Relaxed structures from a DFT study of P on Si's site in Si3N4 (P63/m)

They can include metastable forms and reference structures, such as a clean host or a free molecule. Learned potentials proposed many of the starting structures, and made any amorphous part.

A periodic cell (N96PSi71, charge -1), relaxed in r2SCAN:
168
Lattice="0 -13.173 0 11.4081 -6.5865 0 -3.8027 6.5865 11.6245" pbc="T T T"
N 8.627 -15.345 0.713
Si 5.397 -14.692 0.723
Si 10.033 -14.329 0.705
N 5.208 -12.972 0.722
N 1.373 -11.209 0.726
N 8.979 -11.201 0.728
Si -0.21 -10.499 0.721
N 0.003 -8.785 0.708
N 4.809 -8.789 0.745
N 7.592 -8.765 0.734
Si 1.59 -8.107 0.721
Si 9.192 -8.104 0.747
N 1.414 -6.381 0.726
N 8.998 -6.375 0.729
N 5.194 -4.54 0.71
Si 3.589 -3.898 0.725
N 1.031 -2.192 0.723
N 3.8 -2.185 0.728
Si 2.414 -1.157 0.727
Si 7.389 -10.486 0.751
Si 6.196 -7.744 0.817
N 10.393 -17.576 2.174
Si 7.827 -15.839 2.172
N 6.24 -15.136 2.174
N 2.372 -13.391 2.184
N 10.019 -13.393 2.16
Si 5.204 -12.029 2.183
Si 2.198 -11.673 2.182
Si 9.813 -11.666 2.186
N 3.794 -11.016 2.186
N 6.586 -11.013 2.182
Si 3.989 -9.317 2.175
N 2.415 -8.576 2.172
N 10.067 -8.519 2.172
N 5.997 -6.737 2.227
Si 1.381 -5.431 2.183
Si 8.999 -5.441 2.192
Si 6.021 -4.996 2.165
N 0.001 -4.393 2.176
N 2.798 -4.419 2.182
N 7.624 -4.385 2.166
Si 0.204 -2.672 2.182
N 8.629 -15.343 3.63
Si 5.398 -14.699 3.633
Si 10.036 -14.324 3.627
N 5.21 -12.981 3.633
N 8.97 -11.299 3.631
N 1.369 -11.215 3.635
Si -0.211 -10.5 3.632
Si 7.417 -10.434 3.632
N 0.003 -8.787 3.63
N 4.794 -8.808 3.632
N 7.679 -8.833 3.634
Si 1.593 -8.107 3.631
Si 9.141 -8.133 3.634
P 4.979 -7.096 3.632
N 1.388 -6.385 3.633
N 9.047 -6.371 3.632
N 5.235 -4.479 3.633
Si 3.594 -3.899 3.634
N 1.031 -2.2 3.637
N 3.8 -2.186 3.635
Si 2.411 -1.163 3.639
N 5.997 -6.737 5.037
Si 5.204 -12.029 5.083
Si 2.199 -11.674 5.088
N 3.794 -11.016 5.079
N 6.586 -11.014 5.083
Si 3.989 -9.317 5.088
N 2.416 -8.576 5.09
N -1.389 -6.806 5.093
Si 1.382 -5.43 5.083
Si 8.998 -5.441 5.073
Si -1.595 -5.079 5.075
Si 6.021 -4.996 5.101
N 0.002 -4.393 5.093
N 2.798 -4.418 5.087
N 7.624 -4.385 5.097
Si 0.205 -2.671 5.092
Si 7.826 -2.667 5.088
N 6.239 -1.963 5.092
N -1.341 -1.933 5.096
N 2.373 -0.219 5.096
N -1.015 2.183 5.09
Si 6.197 -7.743 6.447
N 8.626 -15.346 6.546
N 5.208 -12.971 6.544
N 1.373 -11.211 6.543
N 8.979 -11.199 6.534
Si -0.21 -10.501 6.542
Si 7.389 -10.486 6.513
N 4.81 -8.79 6.518
N 7.592 -8.765 6.532
Si 1.59 -8.106 6.54
Si 9.192 -8.105 6.521
Si -1.376 -7.744 6.543
N 1.415 -6.38 6.54
N 8.998 -6.376 6.536
Si 3.589 -3.897 6.545
N 3.8 -2.184 6.543
Si 5.396 -1.519 6.545
N 0.002 -8.786 6.552
N 5.193 -4.54 6.556
N 1.031 -2.191 6.552
Si 2.415 -1.156 6.557
N 6.173 -6.792 7.939
Si 5.188 -12.015 7.989
N 3.801 -10.979 7.989
N 6.588 -10.993 7.984
Si 4.014 -9.263 7.981
N 2.429 -8.556 7.991
N -1.408 -6.79 7.995
Si 1.381 -5.427 7.992
Si -1.597 -5.062 7.985
Si 6.009 -5.064 7.988
N -0.002 -4.39 7.998
N 2.785 -4.409 7.996
N 7.603 -4.389 7.999
Si 0.207 -2.672 7.997
Si 7.813 -2.673 7.997
N -1.377 -1.965 7.988
N 6.233 -1.961 8.001
N 2.388 -0.208 8.015
Si -2.428 1.155 7.988
Si 2.211 1.515 7.997
N -1.02 2.173 7.994
Si 7.392 -10.495 9.436
N 0 -8.781 9.447
N 4.822 -8.76 9.431
N 7.603 -8.777 9.434
Si 1.593 -8.102 9.443
Si -1.384 -7.741 9.447
Si 6.222 -7.733 9.406
N 1.41 -6.377 9.445
N -2.43 -4.614 9.443
N 5.175 -4.616 9.445
Si -2.213 -1.518 9.438
N -2.397 0.207 9.444
N 5.208 0.21 9.447
N 1.374 1.969 9.446
Si -0.211 2.673 9.446
N -2.785 4.411 9.449
Si 3.592 -3.908 9.454
N 1.016 -2.175 9.456
N 3.801 -2.19 9.454
Si 5.393 -1.515 9.454
Si 2.417 -1.15 9.483
Si 5.18 -12.016 10.901
N 3.801 -10.974 10.887
N 6.586 -10.997 10.893
Si 4.015 -9.258 10.886
N 2.433 -8.548 10.892
N -1.415 -6.792 10.899
N 6.197 -6.792 10.874
Si 1.386 -5.428 10.902
Si -1.593 -5.068 10.896
Si 6.008 -5.066 10.9
N -0.002 -4.393 10.9
N 2.785 -4.406 10.905
N 7.602 -4.391 10.897
Si 0.209 -2.676 10.905
Si 7.81 -2.674 10.904
N -1.376 -1.97 10.894
N 6.227 -1.964 10.905
N 2.37 -0.207 10.949
Si -2.425 1.156 10.898
Si 2.209 1.522 10.904
N -1.018 2.174 10.899
